Relaxed point defects in CaMg9Si10As20 (P21)

Each is one defect in a periodic cell, named by the atoms that it adds and removes. Nearby atoms may have rearranged, and its site needn't be the most stable one. Unless it was free, the lattice is the bulk crystal's, which may come from another functional.

One Ca vacancy (As80Ca3Mg36Si40, charge -2), loosely relaxed in r2SCAN:
159
Lattice="0 13.1951 0 2.6472 0 15.8804 18.1685 0 0.0055" pbc="T T T"
Mg 7.917 0.046 0.176
As 7.678 2.647 0.201
As 7.663 9.177 0.199
Mg 7.741 6.535 0.384
As 2.931 12.395 0.364
As 3.157 6.028 0.643
Mg 3.246 9.764 0.638
As 0.85 2.396 0.711
As 0.79 8.953 0.712
Si 0.796 0.024 0.805
Mg 3.309 3.4 0.773
Si 0.886 6.57 0.849
As 12.042 2.383 1.505
As 12.033 8.977 1.519
Si 11.859 0.015 1.631
Si 14.208 3.305 1.591
As 13.989 5.671 1.608
Si 11.823 6.604 1.631
Si 14.2 9.901 1.588
As 14.015 12.27 1.596
Si 6.949 3.336 2.377
Si 7.016 9.947 2.361
As 7.291 12.293 2.49
As 6.841 5.691 2.688
As 4.775 9.299 2.716
Ca 4.505 12.653 2.731
As 4.788 2.437 2.757
Mg 18.091 3.294 2.994
As 18.249 5.907 2.995
Mg 18.111 9.85 3.008
As 18.288 12.484 2.978
As 15.533 2.605 3.407
Mg 15.736 6.589 3.366
As 15.537 9.213 3.398
Mg 15.748 13.178 3.366
Mg 11.023 3.299 3.746
As 10.864 5.91 3.673
As 10.945 12.515 3.697
As 8.575 2.402 3.83
As 8.563 8.938 3.819
Mg 11.008 9.881 3.761
Si 8.72 0.044 4.038
Si 8.59 6.557 3.973
As 3.649 5.715 4.489
Si 3.781 3.372 4.692
Si 1.404 0.045 4.835
As 1.617 2.407 4.792
Si 1.502 6.546 4.793
As 1.637 8.923 4.783
Si 3.78 9.894 4.766
As 3.413 12.151 5.362
Si 14.783 3.333 5.521
Si 14.786 9.911 5.518
Mg 12.436 0.021 5.736
As 14.874 5.703 5.667
Mg 12.401 6.59 5.713
As 14.864 12.285 5.65
As 12.541 2.637 5.833
As 12.544 9.21 5.835
Mg 7.703 3.322 6.106
Mg 7.717 9.872 6.095
As 7.9 5.931 6.163
As 7.938 12.501 6.156
Mg 5.3 6.528 6.361
As 5.168 2.656 6.502
As 5.199 9.17 6.518
Mg 5.443 0.075 6.568
As 18.636 5.902 6.86
As 18.542 12.539 6.866
Mg 18.769 3.289 7.023
As 16.314 8.997 7.04
Mg 18.805 9.915 6.972
As 16.277 2.406 7.062
Si 16.323 0.035 7.225
Si 16.402 6.619 7.205
As 9.393 2.403 7.911
Si 11.547 3.331 7.872
As 11.396 5.701 7.945
As 9.399 9 7.917
Si 11.555 9.918 7.87
As 11.414 12.292 7.944
Si 9.257 0.03 7.984
Si 9.232 6.626 7.98
Si 4.459 3.342 8.646
Si 4.479 9.922 8.641
As 4.525 5.718 8.759
As 4.559 12.302 8.819
Mg 2.065 13.177 8.809
Mg 2.04 6.607 8.863
As 2.238 2.612 9.004
As 2.242 9.237 8.986
Mg 15.398 3.326 9.312
Mg 15.41 9.912 9.285
As 15.634 5.931 9.356
As 15.611 12.52 9.374
As 12.877 2.617 9.703
Mg 13.094 6.598 9.733
As 12.889 9.215 9.701
Mg 13.08 0.001 9.755
As 8.262 5.933 10.028
As 8.28 12.526 10.025
Mg 8.368 3.322 10.124
Mg 8.359 9.912 10.123
As 5.931 2.406 10.224
As 5.927 8.996 10.233
Si 6.015 6.623 10.342
Si 6.043 0.035 10.369
As 17.291 2.352 10.835
As 17.316 8.944 10.785
Si 19.42 3.305 11.047
Si 19.427 9.921 11.035
Si 17.049 0.028 11.119
As 19.203 5.676 11.114
Si 17.047 6.63 11.123
As 19.213 12.288 11.07
Si 12.078 3.309 11.829
Si 12.079 9.912 11.823
As 12.244 5.676 12.012
As 12.236 12.276 12.034
Mg 9.777 0.003 12.104
Mg 9.778 6.609 12.1
As 9.852 2.623 12.182
As 9.856 9.233 12.171
Mg 5.116 3.295 12.535
As 5.31 5.908 12.494
Mg 5.108 9.907 12.526
As 5.33 12.526 12.502
As 2.572 2.591 12.89
Mg 2.784 6.578 12.872
As 2.566 9.203 12.888
Mg 2.778 13.171 12.856
As 16.038 6.121 13.235
As 16.048 12.628 13.198
Ca 16.234 9.666 13.326
As 13.527 2.372 13.382
Ca 16.237 3.187 13.355
As 13.5 8.974 13.392
Si 13.768 0.023 13.55
Si 13.717 6.63 13.577
Si 6.644 0.034 14.34
Si 8.955 3.329 14.264
As 8.804 5.696 14.324
As 6.82 8.952 14.252
Si 8.957 9.908 14.262
As 8.803 12.285 14.342
As 6.793 2.41 14.361
Si 6.614 6.575 14.382
Si 20.13 3.316 15.085
Si 20.105 9.916 15.084
As 20.154 5.676 15.186
As 20.084 12.288 15.161
Mg 17.697 6.559 15.297
Mg 17.64 13.17 15.257
As 17.955 2.564 15.534
As 17.938 9.154 15.532
Mg 12.843 3.315 15.714
As 13.027 5.936 15.749
Mg 12.825 9.888 15.73
As 13.107 12.506 15.718

One Ca vacancy (As80Ca3Mg36Si40, charge -1, atomic moments summing to 0.5 μB), relaxed in r2SCAN:
159
Lattice="0 13.1951 0 2.6472 0 15.8804 18.1685 0 0.0055" pbc="T T T"
Mg 7.924 0.041 0.167
As 7.676 2.648 0.204
As 7.667 9.171 0.186
As 2.902 12.389 0.335
Mg 7.73 6.54 0.371
As 3.138 6.007 0.637
Mg 3.241 9.764 0.625
As 0.832 2.397 0.709
Mg 3.286 3.375 0.714
As 0.785 8.956 0.709
Si 0.775 0.027 0.8
Si 0.873 6.579 0.825
As 12.04 2.375 1.506
As 12.024 8.972 1.522
Si 11.856 0.006 1.636
Si 14.202 3.299 1.595
As 13.976 5.665 1.616
Si 11.811 6.601 1.629
Si 14.19 9.9 1.589
As 14.011 12.267 1.604
Si 7.024 9.933 2.349
Si 6.954 3.327 2.384
As 7.335 12.274 2.479
Ca 4.549 12.622 2.643
As 4.778 2.424 2.692
As 6.799 5.69 2.701
As 4.782 9.278 2.701
Mg 18.074 3.284 2.988
As 18.247 5.901 2.97
Mg 18.089 9.866 2.995
As 18.277 12.492 2.978
As 15.53 2.609 3.414
Mg 15.72 6.598 3.368
As 15.529 9.217 3.401
Mg 15.739 13.183 3.368
As 10.851 5.896 3.667
As 10.964 12.51 3.712
As 8.581 2.389 3.829
Mg 11.037 3.285 3.754
As 8.561 8.939 3.823
Mg 11.015 9.873 3.771
Si 8.737 0.028 4.046
Si 8.586 6.563 3.977
Si 3.786 3.273 4.652
As 3.657 5.658 4.72
Si 1.468 6.596 4.748
Si 3.79 9.921 4.74
Si 1.401 0.037 4.828
As 1.602 2.4 4.79
As 1.638 8.963 4.772
As 3.452 12.198 5.26
Si 14.797 3.334 5.534
Si 14.793 9.914 5.525
Mg 12.454 0.021 5.749
As 14.884 5.704 5.672
Mg 12.403 6.588 5.711
As 14.882 12.287 5.661
As 12.558 2.637 5.842
As 12.555 9.206 5.841
Mg 7.726 3.301 6.11
Mg 7.726 9.885 6.097
As 7.938 5.907 6.169
As 7.939 12.51 6.163
As 5.164 2.679 6.5
Mg 5.422 6.605 6.457
As 5.2 9.215 6.504
Mg 5.444 0.079 6.559
As 18.669 5.915 6.843
As 18.57 12.542 6.875
Mg 18.779 3.296 7.027
As 16.325 9.007 7.049
Mg 18.81 9.92 6.997
As 16.295 2.405 7.068
Si 16.347 0.034 7.231
Si 16.417 6.635 7.192
As 9.41 2.397 7.916
Si 11.56 3.329 7.878
As 11.412 5.698 7.947
As 9.407 8.999 7.913
Si 11.563 9.916 7.873
As 11.418 12.287 7.949
Si 9.264 0.026 7.991
Si 9.254 6.63 7.988
Si 4.473 9.94 8.638
Si 4.445 3.353 8.656
Mg 2.058 -0.001 8.845
As 4.507 5.729 8.779
As 4.543 12.318 8.802
Mg 2.033 6.629 8.891
As 2.224 2.627 9.012
As 2.243 9.25 9.003
Mg 15.42 3.312 9.326
As 15.666 5.921 9.339
Mg 15.406 9.922 9.293
As 15.623 12.528 9.376
As 12.892 2.616 9.703
Mg 13.119 6.594 9.72
As 12.89 9.208 9.703
Mg 13.086 -0.001 9.755
As 8.257 5.935 10.021
As 8.271 12.533 10.026
Mg 8.373 3.325 10.121
Mg 8.363 9.92 10.116
As 5.937 2.413 10.21
As 5.929 9.01 10.22
Si 6.032 0.04 10.352
Si 6.017 6.641 10.352
As 17.319 8.949 10.778
As 17.281 2.355 10.89
Si 19.421 9.934 11.05
Si 17.041 0.027 11.14
Si 19.407 3.312 11.064
As 19.193 5.682 11.128
Si 17.043 6.641 11.123
As 19.207 12.296 11.092
Si 12.086 3.303 11.825
Si 12.071 9.912 11.818
As 12.249 5.672 11.994
As 12.231 12.274 12.03
Mg 9.784 6.607 12.085
Mg 9.771 13.192 12.109
As 9.859 2.617 12.173
As 9.848 9.229 12.163
Mg 5.108 3.295 12.522
As 5.299 5.907 12.501
Mg 5.1 9.91 12.517
As 5.318 12.529 12.482
As 2.569 2.592 12.893
Mg 2.776 6.584 12.886
As 2.561 9.205 12.894
Mg 2.77 13.173 12.877
As 16.022 6.143 13.237
As 16.034 12.588 13.197
Ca 16.225 9.624 13.327
As 13.526 2.357 13.378
Ca 16.216 3.227 13.39
As 13.483 8.978 13.392
Si 13.766 0.009 13.548
Si 13.697 6.638 13.571
As 6.814 8.943 14.245
Si 6.633 0.027 14.319
As 6.801 2.401 14.324
Si 8.962 3.322 14.252
As 8.812 5.687 14.311
Si 8.953 9.899 14.256
As 8.789 12.275 14.348
Si 6.63 6.571 14.382
Si 20.113 3.315 15.082
Si 20.094 9.921 15.085
As 20.125 5.677 15.191
As 20.054 12.29 15.172
Mg 17.672 6.564 15.307
Mg 17.608 13.161 15.253
As 17.944 2.553 15.538
As 17.931 9.154 15.538
Mg 12.847 3.302 15.71
As 13.019 5.923 15.747
Mg 12.825 9.889 15.732
As 13.105 12.502 15.719

One Mg vacancy (As80Ca4Mg35Si40, charge -2), relaxed in r2SCAN:
159
Lattice="0 13.1951 0 2.6472 0 15.8804 18.1685 0 0.0055" pbc="T T T"
As 7.545 2.371 0.224
Mg 7.949 6.565 0.156
As 7.647 9.135 0.165
As 2.864 5.869 0.342
As 2.935 12.434 0.386
Mg 3.152 3.289 0.593
As 0.742 2.378 0.738
As 0.793 9.01 0.723
Mg 3.284 9.853 0.718
Si 0.771 0.001 0.829
Si 0.72 6.648 0.814
Ca 5.402 0.351 1.412
As 12.042 2.344 1.527
As 12.02 8.973 1.482
Si 14.172 3.325 1.613
As 13.998 5.687 1.614
Si 11.831 6.594 1.648
Si 14.206 9.87 1.613
As 14.023 12.236 1.612
Si 11.851 13.159 1.637
As 7.69 12.102 2.217
Si 7.088 3.358 2.327
Si 7.063 9.866 2.36
As 7.391 5.679 2.517
Ca 4.621 6.158 2.56
As 4.761 2.928 2.687
As 4.843 9.099 2.723
Mg 18.058 3.293 3.026
As 18.261 5.917 2.998
Mg 18.052 9.909 3.002
As 18.241 12.524 3
Mg 15.716 0 3.376
As 15.514 2.621 3.419
Mg 15.72 6.586 3.386
As 15.524 9.197 3.451
As 11.001 5.881 3.747
As 8.577 2.317 3.838
Mg 11.035 3.243 3.775
Mg 11.054 9.915 3.76
As 11.008 12.534 3.765
As 8.623 8.939 3.869
Si 8.717 13.12 4.022
Si 8.785 6.597 4.106
As 3.724 12.353 4.386
Si 3.804 9.981 4.648
Si 1.544 0.008 4.745
As 1.615 2.384 4.78
Si 3.747 3.351 4.789
Si 1.412 6.67 4.831
As 1.627 9.037 4.763
As 3.492 5.659 5.144
Si 14.793 3.324 5.547
Si 14.806 9.93 5.577
As 14.89 5.696 5.688
As 14.925 12.299 5.69
Mg 12.483 0.014 5.804
Mg 12.464 6.621 5.788
As 12.556 2.626 5.878
As 12.564 9.236 5.871
Mg 7.724 3.256 6.105
Mg 7.72 9.89 6.123
As 7.935 5.881 6.2
As 7.902 12.501 6.169
Mg 5.31 13.133 6.345
As 5.185 2.585 6.501
Mg 5.435 6.68 6.548
As 5.145 9.267 6.49
As 18.699 12.531 6.826
As 18.586 5.953 6.874
Mg 18.787 3.328 7.01
Mg 18.788 9.913 7.005
As 16.311 2.412 7.078
As 16.312 9.012 7.119
Si 16.446 0.032 7.215
Si 16.361 6.641 7.251
As 9.396 2.386 7.931
Si 11.552 3.312 7.907
As 9.405 8.981 7.936
Si 11.56 9.916 7.91
Si 9.237 0.011 8.005
As 11.411 5.685 7.981
Si 9.255 6.611 8.024
As 11.401 12.284 7.985
Si 4.47 3.338 8.63
Si 4.408 9.935 8.639
As 4.508 12.31 8.704
As 4.541 5.712 8.788
Mg 2.052 0.045 8.873
Mg 2.056 6.591 8.854
As 2.239 2.67 9.008
As 2.177 9.21 9.03
Mg 15.374 3.353 9.311
As 15.656 12.518 9.349
As 15.623 5.952 9.393
Mg 15.455 9.891 9.411
As 12.872 2.6 9.74
As 12.894 9.214 9.741
Mg 13.074 6.597 9.795
Mg 13.097 13.173 9.785
Mg 8.356 3.306 10.134
As 8.262 5.926 10.062
Mg 8.351 9.921 10.126
As 8.257 12.536 10.062
As 5.919 2.398 10.21
As 5.91 8.997 10.189
Si 6 0.025 10.274
Si 6.019 6.626 10.349
As 17.329 2.369 10.726
Si 19.407 3.371 11.049
Si 17.074 0.063 11.088
As 19.179 5.734 11.104
Si 19.363 9.911 11.087
As 19.208 12.284 11.094
Si 16.996 6.639 11.201
As 17.196 9.007 11.173
Si 12.026 3.298 11.848
Si 12.077 9.878 11.873
As 12.181 5.663 12.058
As 12.25 12.248 12.07
As 9.807 2.584 12.191
Mg 9.732 6.61 12.169
As 9.824 9.238 12.196
Mg 9.766 13.146 12.247
As 5.214 12.495 12.374
Mg 5.085 3.281 12.519
As 5.283 5.903 12.468
Mg 5.082 9.883 12.495
Mg 2.725 0.004 12.871
As 2.534 2.624 12.899
Mg 2.75 6.591 12.882
As 2.559 9.204 12.9
As 15.978 5.875 13.202
As 16.059 12.865 13.208
Ca 16.195 2.904 13.307
As 13.437 2.381 13.421
As 13.462 8.901 13.462
Si 13.722 0.04 13.637
Si 13.729 6.549 13.592
Ca 16.049 10.005 13.648
Si 6.546 13.105 14.216
As 6.765 2.302 14.288
Si 8.923 3.262 14.29
Si 6.599 6.614 14.293
As 6.765 8.978 14.291
Si 8.915 9.93 14.281
As 8.741 5.639 14.396
As 8.731 12.291 14.508
Si 20.071 3.339 15.091
Si 20.08 9.914 15.082
As 20.028 5.704 15.17
Mg 17.553 6.516 15.221
As 20.072 12.283 15.168
Mg 17.655 0.016 15.318
As 17.908 2.597 15.55
As 17.939 9.094 15.558
Mg 12.724 3.118 15.794
As 13.1 5.783 15.753
Mg 12.744 10.011 15.757
As 12.98 12.61 15.792

One Mg vacancy (As80Ca4Mg35Si40, charge -1, atomic moments summing to 0.5 μB), loosely relaxed in r2SCAN:
159
Lattice="0 13.1951 0 2.6472 0 15.8804 18.1685 0 0.0055" pbc="T T T"
Mg 7.945 6.566 0.149
As 7.683 9.151 0.138
As 7.577 2.396 0.213
As 2.87 5.892 0.348
As 2.926 12.426 0.373
Mg 3.136 3.321 0.605
As 0.741 2.379 0.741
As 0.796 9.014 0.725
Mg 3.28 9.856 0.701
Si 0.768 0.004 0.829
Si 0.718 6.654 0.814
Ca 5.377 0.457 1.257
As 12.037 2.345 1.53
As 12.044 8.962 1.503
Si 14.181 3.313 1.615
As 14.007 5.674 1.619
Si 14.224 9.866 1.618
As 14.03 12.234 1.621
Si 11.85 6.588 1.656
Si 11.866 13.167 1.665
Si 7.088 3.371 2.319
Si 7.115 9.83 2.34
As 7.6 12.152 2.251
As 7.4 5.692 2.513
Ca 4.634 6.195 2.554
As 4.767 2.942 2.688
As 4.874 9.166 2.708
Mg 18.056 3.297 3.027
As 18.267 5.921 2.999
Mg 18.061 9.915 3.003
As 18.25 12.528 3.004
Mg 15.728 -0.001 3.388
As 15.516 2.615 3.425
Mg 15.728 6.585 3.389
As 15.536 9.197 3.458
As 8.582 2.345 3.841
Mg 11.051 3.253 3.786
As 11.012 5.885 3.751
Mg 11.089 9.89 3.776
As 11.006 12.515 3.767
As 8.647 8.946 3.883
Si 8.747 13.164 4.037
Si 8.798 6.597 4.103
As 3.734 12.366 4.376
Si 1.55 0.021 4.747
As 1.651 9.04 4.747
Si 3.822 10.001 4.66
As 1.62 2.395 4.777
Si 3.751 3.359 4.794
Si 1.42 6.673 4.831
As 3.503 5.669 5.127
Si 14.8 3.321 5.554
Si 14.819 9.929 5.584
As 14.896 5.692 5.689
As 14.926 12.297 5.697
Mg 12.487 0.012 5.822
Mg 12.474 6.615 5.8
As 12.562 2.621 5.883
As 12.579 9.229 5.881
Mg 7.712 3.273 6.113
Mg 7.719 9.883 6.135
As 7.88 12.5 6.148
As 7.932 5.895 6.193
Mg 5.283 13.149 6.356
As 5.182 2.592 6.51
As 5.153 9.27 6.497
Mg 5.428 6.68 6.557
As 18.7 12.531 6.827
As 18.594 5.958 6.874
Mg 18.791 3.332 7.011
Mg 18.8 9.912 6.995
As 16.318 2.41 7.087
As 16.326 9.01 7.12
Si 16.447 0.032 7.221
Si 16.368 6.638 7.251
As 9.393 2.384 7.92
Si 11.552 3.308 7.91
As 9.408 8.977 7.934
Si 11.559 9.913 7.907
Si 9.23 0.014 7.982
As 11.41 5.679 7.987
Si 9.256 6.609 8.02
As 11.39 12.279 7.989
Si 4.456 3.339 8.64
Si 4.406 9.937 8.644
As 4.479 12.312 8.707
As 4.53 5.712 8.792
Mg 2.019 0.038 8.899
Mg 2.048 6.597 8.864
As 2.226 2.66 9.015
As 2.176 9.217 9.031
Mg 15.374 3.348 9.319
As 15.621 5.946 9.39
Mg 15.456 9.885 9.408
As 15.64 12.512 9.353
As 12.869 2.595 9.746
As 12.893 9.215 9.735
Mg 13.076 6.595 9.798
Mg 13.09 13.172 9.786
As 8.232 12.524 10.023
Mg 8.343 3.307 10.119
As 8.256 5.923 10.053
Mg 8.349 9.911 10.121
As 5.911 2.399 10.216
As 5.908 8.994 10.189
Si 5.983 0.029 10.26
Si 6.014 6.624 10.346
As 17.312 2.36 10.759
Si 17.027 0.058 11.115
Si 19.401 3.36 11.058
As 19.178 5.722 11.109
As 17.205 8.986 11.146
Si 19.362 9.907 11.092
As 19.164 12.279 11.13
Si 16.997 6.622 11.196
Si 12.009 3.29 11.849
Si 12.073 9.872 11.863
As 12.18 5.653 12.06
As 12.222 12.242 12.065
As 9.789 2.586 12.181
Mg 9.729 6.595 12.159
As 9.829 9.222 12.19
Mg 9.739 13.149 12.194
As 5.199 12.49 12.357
Mg 5.088 3.272 12.535
As 5.282 5.896 12.466
Mg 5.08 9.878 12.493
Mg 2.713 0.003 12.877
As 2.535 2.62 12.904
Mg 2.75 6.587 12.881
As 2.56 9.201 12.903
As 15.986 5.862 13.203
Ca 16.163 2.891 13.33
As 15.99 12.855 13.256
As 13.399 2.372 13.447
As 13.516 8.892 13.399
Si 13.744 6.541 13.577
Ca 16.104 9.986 13.614
Si 13.637 0.037 13.666
Si 6.528 13.092 14.196
As 6.768 2.291 14.322
Si 8.924 3.262 14.284
Si 6.598 6.612 14.285
As 6.773 8.975 14.286
Si 8.916 9.932 14.262
As 8.741 5.639 14.393
As 8.724 12.29 14.459
Si 20.073 3.338 15.092
Si 20.083 9.915 15.085
As 20.033 5.702 15.17
Mg 17.559 6.504 15.225
As 20.062 12.284 15.176
Mg 17.646 0.018 15.322
As 17.909 2.595 15.547
As 17.95 9.082 15.568
Mg 12.821 9.9 15.713
Mg 12.739 3.185 15.807
As 13.105 5.821 15.753
As 12.99 12.51 15.861

One Si vacancy (As80Ca4Mg36Si39, charge -4), relaxed in r2SCAN:
159
Lattice="0 13.1951 0 2.6472 0 15.8804 18.1685 0 0.0055" pbc="T T T"
As 7.695 2.457 0.116
Mg 8.037 6.537 0.081
As 7.611 9.12 0.102
As 2.806 5.883 0.305
As 2.843 12.392 0.309
Mg 3.126 3.31 0.56
As 0.711 2.393 0.719
As 0.68 9.023 0.722
Mg 3.173 9.816 0.667
Si 0.704 0.015 0.797
Si 0.657 6.661 0.795
As 12.017 8.988 1.404
As 12.052 2.295 1.58
Si 14.167 3.316 1.605
As 14.023 5.688 1.59
Si 11.865 6.605 1.617
Si 14.223 9.867 1.614
As 14.09 12.238 1.612
Si 11.887 13.077 1.766
Ca 4.931 0.109 1.985
Si 7.136 3.288 2.274
Si 7.066 9.862 2.292
As 7.485 12.182 2.346
As 7.444 5.623 2.44
Ca 4.7 6.224 2.389
As 4.78 2.939 2.624
As 4.815 9.185 2.66
Mg 18.043 3.304 3.02
As 18.238 5.928 2.991
Mg 18.003 9.923 3.019
As 18.226 12.539 2.991
Mg 15.699 0.008 3.42
As 15.52 2.631 3.418
Mg 15.691 6.576 3.405
As 15.51 9.182 3.487
As 11.028 5.918 3.734
Mg 11.076 9.896 3.712
As 8.604 2.3 3.818
Mg 11.066 3.279 3.775
As 8.606 8.941 3.82
As 11.054 12.511 3.923
Si 8.788 13.113 4.04
Si 8.795 6.582 4.053
As 3.649 12.343 4.542
Si 3.767 3.382 4.744
Si 3.789 9.959 4.651
Si 1.473 0.045 4.764
As 1.62 2.424 4.779
Si 1.403 6.675 4.816
As 1.603 9.049 4.758
As 3.531 5.717 4.952
Si 14.78 3.316 5.551
Si 14.785 9.941 5.614
As 14.881 5.696 5.71
As 14.89 12.314 5.729
Mg 12.458 6.643 5.822
As 12.551 2.6 5.871
As 12.54 9.257 5.873
Mg 7.757 3.268 6.086
Mg 7.726 9.872 6.104
As 7.91 12.484 6.139
Mg 12.438 13.174 6.086
As 7.932 5.894 6.153
Mg 5.368 13.171 6.37
As 5.205 2.615 6.458
Mg 5.412 6.657 6.497
As 5.142 9.254 6.471
As 18.654 12.548 6.833
As 18.579 5.95 6.851
Mg 18.744 3.322 7.035
Mg 18.746 9.927 7.017
As 16.279 2.422 7.105
As 16.271 9.036 7.197
Si 16.39 0.04 7.291
Si 16.353 6.657 7.274
As 9.413 2.353 7.884
Si 11.594 3.257 7.936
As 9.407 8.974 7.903
Si 11.549 9.981 7.923
As 11.408 5.642 7.985
Si 9.269 6.606 7.989
Si 9.289 13.167 7.963
As 11.433 12.311 8.332
Si 4.481 3.345 8.597
Si 4.376 9.927 8.618
As 4.528 5.717 8.744
As 4.542 12.301 8.674
Mg 2.113 0.086 8.777
Mg 2.045 6.586 8.833
As 2.254 2.711 8.988
As 2.146 9.19 9.017
Mg 15.318 3.34 9.357
As 15.651 5.955 9.417
As 15.741 12.578 9.482
Mg 15.441 9.952 9.552
As 12.87 9.218 9.725
As 12.85 2.491 9.788
Mg 13.08 6.626 9.771
As 8.231 5.887 9.994
As 8.239 12.526 9.995
Mg 8.353 3.268 10.073
Mg 8.348 9.915 10.09
As 5.916 2.389 10.181
As 5.893 9.003 10.16
Si 6.006 0.016 10.268
Si 6.011 6.63 10.298
As 17.412 2.374 10.625
Si 19.411 3.434 11.032
As 19.451 12.267 10.983
Si 17.343 0.054 11.085
As 19.197 5.794 11.095
Si 19.333 9.907 11.091
Si 17.002 6.716 11.231
As 17.121 9.104 11.426
Mg 13.887 0.254 11.522
Si 12.071 3.393 11.836
Si 11.953 9.807 11.849
As 12.164 5.729 12.025
Mg 9.927 13.118 12.011
As 9.827 2.602 12.109
As 9.723 9.061 12.146
Mg 9.68 6.477 12.151
As 5.275 5.888 12.418
As 5.255 12.502 12.396
Mg 5.085 3.267 12.491
Mg 5.067 9.89 12.472
As 12.129 11.942 12.64
Mg 2.755 0.018 12.882
As 2.533 2.649 12.886
Mg 2.749 6.604 12.887
As 2.565 9.209 12.892
As 16.172 13.028 13.03
As 15.993 5.764 13.144
Ca 16.085 2.791 13.208
As 13.321 2.175 13.261
As 13.464 8.803 13.345
Si 13.775 6.505 13.55
Ca 15.57 10.519 14.096
Si 8.943 3.219 14.198
Si 8.885 9.882 14.182
Si 6.574 13.14 14.238
As 6.772 2.314 14.286
Si 6.573 6.593 14.253
As 6.725 8.961 14.283
As 8.755 12.263 14.325
As 8.712 5.59 14.44
Si 19.992 9.925 15.037
Si 20.021 3.351 15.067
Mg 17.58 0.052 15.219
As 19.97 5.721 15.157
Mg 17.481 6.569 15.158
As 20.003 12.302 15.151
As 17.806 9.168 15.443
As 17.852 2.624 15.504
Mg 12.965 3.077 15.604
Mg 12.675 10.028 15.552
As 13.163 5.739 15.722
As 13.5 12.479 15.661
Mg 10.968 12.996 15.782

One Si vacancy (As80Ca4Mg36Si39, charge -3, atomic moments summing to 0.5 μB), relaxed in r2SCAN:
159
Lattice="0 13.1951 0 2.6472 0 15.8804 18.1685 0 0.0055" pbc="T T T"
Mg 8.182 13.043 0.046
As 7.72 2.508 0.124
Mg 7.98 6.551 0.126
As 7.628 9.145 0.126
As 2.83 5.875 0.331
As 2.859 12.415 0.326
Mg 3.136 3.292 0.564
As 0.714 2.386 0.714
As 0.68 9.007 0.716
Mg 3.161 9.831 0.655
Si 0.706 0.011 0.794
Si 0.674 6.644 0.796
As 12.019 2.329 1.534
As 12.021 8.971 1.475
As 14.045 12.266 1.549
Si 14.16 3.313 1.574
As 14.017 5.683 1.584
Si 11.861 6.595 1.629
Si 14.206 9.892 1.575
Si 11.847 13.129 1.612
Ca 4.753 0.014 2.272
Si 7.112 3.296 2.284
Si 7.043 9.873 2.31
As 7.374 12.211 2.427
As 7.367 5.639 2.475
Ca 4.617 6.24 2.51
As 4.769 2.902 2.635
As 4.783 9.221 2.677
Mg 18.038 3.286 3.019
As 18.231 5.909 2.987
Mg 18.016 9.906 3.018
As 18.217 12.525 2.986
Mg 15.675 0 3.385
As 15.497 2.624 3.394
Mg 15.691 6.592 3.39
As 15.501 9.206 3.444
As 10.996 5.906 3.727
Mg 11.056 9.908 3.742
As 8.587 2.315 3.825
Mg 11.047 3.266 3.769
As 8.591 8.951 3.826
As 11.034 12.526 3.786
Si 8.778 13.136 4.037
Si 8.769 6.589 4.05
Si 3.768 9.933 4.7
Si 1.421 0.018 4.8
As 1.608 2.391 4.791
Si 3.759 3.352 4.758
Si 1.381 6.638 4.827
As 1.596 9.008 4.77
As 3.582 12.296 4.759
As 3.494 5.667 5.082
Si 14.764 3.315 5.526
Si 14.771 9.943 5.578
As 14.865 5.696 5.686
As 14.874 12.313 5.701
Mg 12.44 6.632 5.806
As 12.538 2.598 5.86
As 12.528 9.252 5.87
Mg 12.419 13.17 5.992
Mg 7.771 3.272 6.101
Mg 7.724 9.874 6.114
As 7.946 5.893 6.163
As 7.944 12.483 6.15
Mg 5.408 13.174 6.447
As 5.221 2.609 6.463
Mg 5.433 6.638 6.542
As 5.152 9.234 6.489
As 18.554 5.933 6.864
As 18.601 12.541 6.859
Mg 18.739 9.917 7.011
As 16.265 2.424 7.076
Mg 18.746 3.303 7.052
As 16.259 9.029 7.153
Si 16.351 0.046 7.281
Si 16.333 6.65 7.257
As 9.425 2.356 7.904
Si 11.6 3.26 7.936
As 9.412 8.98 7.91
Si 11.549 9.988 7.918
As 11.417 5.646 7.984
Si 9.277 6.61 7.998
Si 9.315 13.172 7.978
As 11.473 12.33 8.288
Si 4.506 3.332 8.608
Si 4.394 9.915 8.635
As 4.561 12.288 8.722
Mg 2.123 0.072 8.759
As 4.543 5.699 8.782
Mg 2.055 6.571 8.816
As 2.28 2.699 8.986
As 2.16 9.18 8.993
Mg 15.317 3.357 9.324
As 15.644 5.966 9.41
Mg 15.441 9.956 9.494
As 15.728 12.575 9.474
As 12.882 9.211 9.708
As 12.863 2.505 9.789
Mg 13.083 6.617 9.769
As 8.247 5.886 10.005
As 8.275 12.522 10.016
Mg 8.378 3.269 10.101
Mg 8.353 9.914 10.097
As 5.942 2.378 10.191
As 5.905 8.993 10.184
Si 6.037 0.004 10.303
Si 6.028 6.622 10.326
As 17.439 2.353 10.521
Si 19.421 3.423 11.02
As 19.458 12.254 10.967
Si 17.355 0.051 11.054
As 19.192 5.787 11.079
Si 19.348 9.898 11.059
Si 17.004 6.722 11.213
As 17.145 9.104 11.351
Mg 13.994 0.36 11.473
Si 12.091 3.398 11.847
Si 11.978 9.818 11.825
As 12.167 5.736 12.027
As 9.857 2.609 12.139
Mg 9.691 6.503 12.146
Mg 9.9 13.142 12.066
As 9.748 9.093 12.153
As 5.285 5.888 12.444
As 5.285 12.498 12.43
Mg 5.089 3.265 12.488
Mg 5.073 9.886 12.488
As 12.212 12.016 12.491
Mg 2.773 0.006 12.863
As 2.536 2.637 12.878
Mg 2.75 6.598 12.867
As 2.555 9.205 12.873
As 16.201 13.061 13.021
Ca 16.176 2.836 13.132
As 15.996 5.806 13.144
As 13.405 2.227 13.265
As 13.467 8.83 13.339
Si 13.77 6.529 13.539
Ca 15.713 10.441 13.833
Si 8.953 3.238 14.217
Si 8.902 9.887 14.201
As 6.785 2.326 14.28
Si 6.589 6.591 14.276
As 6.744 8.96 14.291
As 8.78 12.262 14.344
Si 6.607 13.157 14.263
As 8.732 5.608 14.417
Si 20.004 9.915 15.025
Si 20.033 3.348 15.059
As 19.992 5.716 15.146
As 20.026 12.288 15.134
Mg 17.621 0.062 15.191
Mg 17.506 6.561 15.163
As 17.812 9.17 15.428
As 17.856 2.635 15.478
Mg 12.957 3.187 15.577
As 13.322 12.368 15.59
As 13.135 5.817 15.723
Mg 12.781 9.847 15.656
